Relaxed structures from a DFT study of the etch step *AlH2 + *H → AlH3(g) (the Al is an adatom, and takes H from the terrace) on Al(111) with 0.9 H per nm² on its terrace

They can include metastable forms and reference structures, such as a clean host or a free molecule. Learned potentials proposed many of the starting structures, and made any amorphous part.

A slab (Al65H3), relaxed in r2SCAN+rVV10 with the first 32 atoms held:
68
Lattice="11.281 0 0 -5.6405 9.7696 0 0 0 22.5" pbc="T T F"
Al 0 1.628 6
Al 2.82 1.628 6
Al 5.641 1.628 6
Al 8.461 1.628 6
Al -1.41 4.071 6
Al 1.41 4.071 6
Al 4.23 4.071 6
Al 7.051 4.071 6
Al -2.82 6.513 6
Al 0 6.513 6
Al 2.82 6.513 6
Al 5.641 6.513 6
Al -4.23 8.956 6
Al -1.41 8.956 6
Al 1.41 8.956 6
Al 4.23 8.956 6
Al 1.41 0.814 8.303
Al 4.23 0.814 8.303
Al 7.051 0.814 8.303
Al 9.871 0.814 8.303
Al 0 3.257 8.303
Al 2.82 3.257 8.303
Al 5.64 3.257 8.303
Al 8.461 3.257 8.303
Al -1.41 5.699 8.303
Al 1.41 5.699 8.303
Al 4.23 5.699 8.303
Al 7.051 5.699 8.303
Al -2.82 8.141 8.303
Al 0 8.141 8.303
Al 2.82 8.141 8.303
Al 5.641 8.141 8.303
Al 0.008 0.006 10.575
Al 4.231 2.442 10.559
Al 7.055 2.435 10.568
Al 9.869 2.438 10.568
Al 1.407 2.457 10.57
Al -2.817 4.889 10.565
Al 0.017 4.878 10.61
Al 2.802 4.889 10.614
Al 5.639 4.892 10.566
Al -4.232 7.333 10.57
Al 1.417 7.321 10.622
Al 4.239 7.329 10.578
Al -1.422 7.359 10.6
Al -0.025 9.75 10.595
Al -2.797 9.754 10.606
Al 2.822 9.766 10.571
Al 2.83 1.643 12.848
Al -0.017 1.631 12.867
Al 5.646 1.639 12.851
Al 8.459 1.627 12.876
Al -1.433 4.058 12.862
Al 4.25 4.074 12.866
Al 7.049 4.071 12.863
Al -2.851 6.512 12.856
Al -0.068 6.538 12.885
Al 5.665 6.517 12.879
Al 2.907 6.553 12.936
Al -4.244 8.967 12.865
Al 1.419 8.966 12.874
Al 4.245 8.98 12.883
Al 1.409 4.018 13.02
Al -1.427 8.987 13.234
H 1.403 4.184 14.791
H -1.454 9 14.851
Al 1.401 5.894 14.968
H 1.33 6.25 16.509

A slab (Al65H3), relaxed in r2SCAN+rVV10 with the first 32 atoms held:
68
Lattice="11.281 0 0 -5.6405 9.7696 0 0 0 22.5" pbc="T T F"
Al 0 1.628 6
Al 2.82 1.628 6
Al 5.641 1.628 6
Al 8.461 1.628 6
Al -1.41 4.071 6
Al 1.41 4.071 6
Al 4.23 4.071 6
Al 7.051 4.071 6
Al -2.82 6.513 6
Al 0 6.513 6
Al 2.82 6.513 6
Al 5.641 6.513 6
Al -4.23 8.956 6
Al -1.41 8.956 6
Al 1.41 8.956 6
Al 4.23 8.956 6
Al 1.41 0.814 8.303
Al 4.23 0.814 8.303
Al 7.051 0.814 8.303
Al 9.871 0.814 8.303
Al 0 3.257 8.303
Al 2.82 3.257 8.303
Al 5.64 3.257 8.303
Al 8.461 3.257 8.303
Al -1.41 5.699 8.303
Al 1.41 5.699 8.303
Al 4.23 5.699 8.303
Al 7.051 5.699 8.303
Al -2.82 8.141 8.303
Al 0 8.141 8.303
Al 2.82 8.141 8.303
Al 5.641 8.141 8.303
Al 0.011 0.008 10.578
Al 2.818 0.004 10.579
Al 7.049 2.448 10.563
Al 9.868 2.445 10.568
Al 1.411 2.467 10.572
Al 4.232 2.451 10.562
Al -2.821 4.9 10.571
Al 0.014 4.88 10.592
Al 2.797 4.902 10.623
Al 5.636 4.909 10.569
Al -4.224 7.344 10.593
Al 4.234 7.339 10.588
Al -1.411 7.35 10.596
Al 0 9.763 10.622
Al 2.82 9.767 10.567
Al 1.401 7.344 10.661
Al -0.007 1.618 12.869
Al 2.85 1.622 12.88
Al 8.441 1.624 12.886
Al 5.647 1.693 12.851
Al -1.448 4.026 12.862
Al 4.244 4.098 12.866
Al 7.053 4.096 12.875
Al -0.083 6.425 12.866
Al -2.83 6.536 12.897
Al 5.67 6.539 12.892
Al -4.219 8.976 12.903
Al -1.417 8.991 12.948
Al 1.414 9.002 12.947
Al 4.248 8.992 12.893
Al 1.421 3.985 13.02
Al 2.886 6.583 12.958
H 0.003 8.7 14.041
H 1.444 4.158 14.802
Al 1.39 5.86 14.973
H 1.255 6.235 16.507

A slab (Al65H3), relaxed in r2SCAN+rVV10 with the first 32 atoms held:
68
Lattice="11.281 0 0 -5.6405 9.7696 0 0 0 22.5" pbc="T T F"
Al 0 1.628 6
Al 2.82 1.628 6
Al 5.641 1.628 6
Al 8.461 1.628 6
Al -1.41 4.071 6
Al 1.41 4.071 6
Al 4.23 4.071 6
Al 7.051 4.071 6
Al -2.82 6.513 6
Al 0 6.513 6
Al 2.82 6.513 6
Al 5.641 6.513 6
Al -4.23 8.956 6
Al -1.41 8.956 6
Al 1.41 8.956 6
Al 4.23 8.956 6
Al 1.41 0.814 8.303
Al 4.23 0.814 8.303
Al 7.051 0.814 8.303
Al 9.871 0.814 8.303
Al 0 3.257 8.303
Al 2.82 3.257 8.303
Al 5.64 3.257 8.303
Al 8.461 3.257 8.303
Al -1.41 5.699 8.303
Al 1.41 5.699 8.303
Al 4.23 5.699 8.303
Al 7.051 5.699 8.303
Al -2.82 8.141 8.303
Al 0 8.141 8.303
Al 2.82 8.141 8.303
Al 5.641 8.141 8.303
Al 2.808 -0.001 10.584
Al -1.405 2.444 10.608
Al 4.229 2.438 10.574
Al 7.053 2.439 10.576
Al 1.397 2.463 10.605
Al 2.799 4.885 10.606
Al 5.632 4.887 10.569
Al 8.451 4.894 10.557
Al -1.421 7.324 10.587
Al 1.405 7.32 10.643
Al 4.23 7.323 10.58
Al 7.046 7.33 10.582
Al -0.003 9.761 10.577
Al 2.822 9.766 10.577
Al 5.645 9.759 10.566
Al 0.017 4.875 10.657
Al 0 1.568 12.877
Al 2.825 1.628 12.882
Al 5.642 1.625 12.891
Al 8.441 1.619 12.879
Al -1.489 4.097 12.886
Al 4.275 4.062 12.87
Al 7.039 4.073 12.885
Al -2.857 6.528 12.89
Al -0.09 6.536 12.947
Al 5.667 6.52 12.882
Al 2.91 6.566 12.925
Al -4.228 8.956 12.902
Al -1.426 8.977 12.899
Al 1.406 8.965 12.915
Al 4.245 8.974 12.9
Al 1.483 4.059 13.057
H -0.175 3.146 13.765
H 1.506 4.236 14.828
Al 1.437 5.945 14.993
H 1.44 6.296 16.539

A molecule (AlH3), relaxed in r2SCAN+rVV10:
4
AlH3
Al -0.001 0 0
H -0.959 0.526 1.143
H 1.084 0.963 -0.628
H -0.125 -1.49 -0.516

A slab (Al65H3), relaxed in r2SCAN+rVV10 with the first 32 atoms held:
68
Lattice="11.281 0 0 -5.6405 9.7696 0 0 0 22.5" pbc="T T F"
Al 0 1.628 6
Al 2.82 1.628 6
Al 5.641 1.628 6
Al 8.461 1.628 6
Al -1.41 4.071 6
Al 1.41 4.071 6
Al 4.23 4.071 6
Al 7.051 4.071 6
Al -2.82 6.513 6
Al 0 6.513 6
Al 2.82 6.513 6
Al 5.641 6.513 6
Al -4.23 8.956 6
Al -1.41 8.956 6
Al 1.41 8.956 6
Al 4.23 8.956 6
Al 1.41 0.814 8.303
Al 4.23 0.814 8.303
Al 7.051 0.814 8.303
Al 9.871 0.814 8.303
Al 0 3.257 8.303
Al 2.82 3.257 8.303
Al 5.64 3.257 8.303
Al 8.461 3.257 8.303
Al -1.41 5.699 8.303
Al 1.41 5.699 8.303
Al 4.23 5.699 8.303
Al 7.051 5.699 8.303
Al -2.82 8.141 8.303
Al 0 8.141 8.303
Al 2.82 8.141 8.303
Al 5.641 8.141 8.303
Al 0 0.002 10.58
Al 5.633 -0.001 10.588
Al -1.407 2.441 10.578
Al 1.408 2.442 10.58
Al 7.049 2.436 10.573
Al 4.232 2.454 10.575
Al -2.816 4.89 10.572
Al 0.004 4.892 10.576
Al 2.834 4.883 10.623
Al 5.616 4.899 10.607
Al -1.413 7.334 10.587
Al 1.401 7.333 10.582
Al 4.239 7.317 10.624
Al 7.042 7.32 10.575
Al -2.816 9.767 10.58
Al 2.816 9.762 10.576
Al 7.066 4.062 12.844
Al -0.007 1.632 12.898
Al 2.807 1.619 12.885
Al 5.647 1.616 12.879
Al 8.462 1.63 12.888
Al -1.41 4.069 12.888
Al 1.386 4.062 12.884
Al -2.806 6.513 12.879
Al -0.019 6.517 12.898
Al 2.767 6.544 12.919
Al -4.229 8.972 12.885
Al -1.414 8.958 12.9
Al 1.398 8.97 12.899
Al 4.226 8.981 12.884
Al 4.223 4.015 13.019
Al 5.685 6.548 13.018
H 4.314 4.172 14.823
H 5.596 6.391 14.822
Al 4.02 5.821 15.11
H 3.539 6.099 16.592

A slab (Al65H3), relaxed in r2SCAN+rVV10 with the first 32 atoms held:
68
Lattice="11.281 0 0 -5.6405 9.7696 0 0 0 22.5" pbc="T T F"
Al 0 1.628 6
Al 2.82 1.628 6
Al 5.641 1.628 6
Al 8.461 1.628 6
Al -1.41 4.071 6
Al 1.41 4.071 6
Al 4.23 4.071 6
Al 7.051 4.071 6
Al -2.82 6.513 6
Al 0 6.513 6
Al 2.82 6.513 6
Al 5.641 6.513 6
Al -4.23 8.956 6
Al -1.41 8.956 6
Al 1.41 8.956 6
Al 4.23 8.956 6
Al 1.41 0.814 8.303
Al 4.23 0.814 8.303
Al 7.051 0.814 8.303
Al 9.871 0.814 8.303
Al 0 3.257 8.303
Al 2.82 3.257 8.303
Al 5.64 3.257 8.303
Al 8.461 3.257 8.303
Al -1.41 5.699 8.303
Al 1.41 5.699 8.303
Al 4.23 5.699 8.303
Al 7.051 5.699 8.303
Al -2.82 8.141 8.303
Al 0 8.141 8.303
Al 2.82 8.141 8.303
Al 5.641 8.141 8.303
Al 8.459 0.003 10.582
Al 4.226 2.442 10.593
Al 7.044 2.446 10.582
Al 9.867 2.442 10.582
Al 1.418 2.457 10.584
Al -2.821 4.89 10.584
Al 0.01 4.875 10.573
Al 2.807 4.892 10.644
Al 5.638 4.889 10.593
Al -4.23 7.331 10.585
Al -1.42 7.333 10.574
Al 1.424 7.324 10.573
Al 4.222 7.313 10.583
Al -5.632 9.765 10.584
Al -2.824 9.768 10.585
Al -0.005 9.768 10.584
Al -0.018 6.523 12.837
Al 0 1.619 12.888
Al 2.827 1.6 12.88
Al 5.655 1.616 12.906
Al 8.463 1.627 12.897
Al 4.288 4.037 12.919
Al -1.424 4.068 12.883
Al 7.069 4.065 12.905
Al -2.818 6.514 12.893
Al 5.668 6.521 12.879
Al -4.227 8.953 12.897
Al -1.409 8.953 12.893
Al 1.406 8.969 12.883
Al 4.238 8.96 12.888
Al 1.366 4.047 13.018
Al 2.818 6.563 13.018
H 1.466 4.192 14.82
H 2.74 6.404 14.822
Al 3.047 4.754 15.114
H 3.518 4.482 16.6

A slab (Al65H3), relaxed in r2SCAN+rVV10 with the first 32 atoms held:
68
Lattice="11.281 0 0 -5.6405 9.7696 0 0 0 22.5" pbc="T T F"
Al 0 1.628 6
Al 2.82 1.628 6
Al 5.641 1.628 6
Al 8.461 1.628 6
Al -1.41 4.071 6
Al 1.41 4.071 6
Al 4.23 4.071 6
Al 7.051 4.071 6
Al -2.82 6.513 6
Al 0 6.513 6
Al 2.82 6.513 6
Al 5.641 6.513 6
Al -4.23 8.956 6
Al -1.41 8.956 6
Al 1.41 8.956 6
Al 4.23 8.956 6
Al 1.41 0.814 8.303
Al 4.23 0.814 8.303
Al 7.051 0.814 8.303
Al 9.871 0.814 8.303
Al 0 3.257 8.303
Al 2.82 3.257 8.303
Al 5.64 3.257 8.303
Al 8.461 3.257 8.303
Al -1.41 5.699 8.303
Al 1.41 5.699 8.303
Al 4.23 5.699 8.303
Al 7.051 5.699 8.303
Al -2.82 8.141 8.303
Al 0 8.141 8.303
Al 2.82 8.141 8.303
Al 5.641 8.141 8.303
Al 2.828 0 10.588
Al 8.461 0.001 10.581
Al 1.412 2.436 10.572
Al 7.053 2.441 10.579
Al 9.868 2.44 10.578
Al 4.229 2.454 10.575
Al -2.825 4.892 10.576
Al -0.005 4.889 10.572
Al 2.845 4.899 10.607
Al 5.628 4.883 10.623
Al -4.221 7.333 10.582
Al -1.407 7.334 10.587
Al 1.419 7.32 10.575
Al 4.222 7.316 10.624
Al -5.637 9.762 10.577
Al -0.005 9.767 10.579
Al 1.396 4.062 12.844
Al -0.002 1.628 12.888
Al 2.813 1.616 12.879
Al 5.654 1.618 12.884
Al 8.468 1.632 12.898
Al -1.409 4.068 12.888
Al 7.076 4.061 12.883
Al -2.801 6.517 12.899
Al -0.014 6.513 12.878
Al 5.694 6.543 12.92
Al -4.218 8.969 12.899
Al -1.406 8.957 12.899
Al 1.409 8.97 12.884
Al 4.235 8.979 12.885
Al 4.24 4.014 13.016
Al 2.775 6.545 13.018
H 4.146 4.17 14.82
H 2.863 6.385 14.821
Al 4.44 5.818 15.11
H 4.917 6.09 16.594
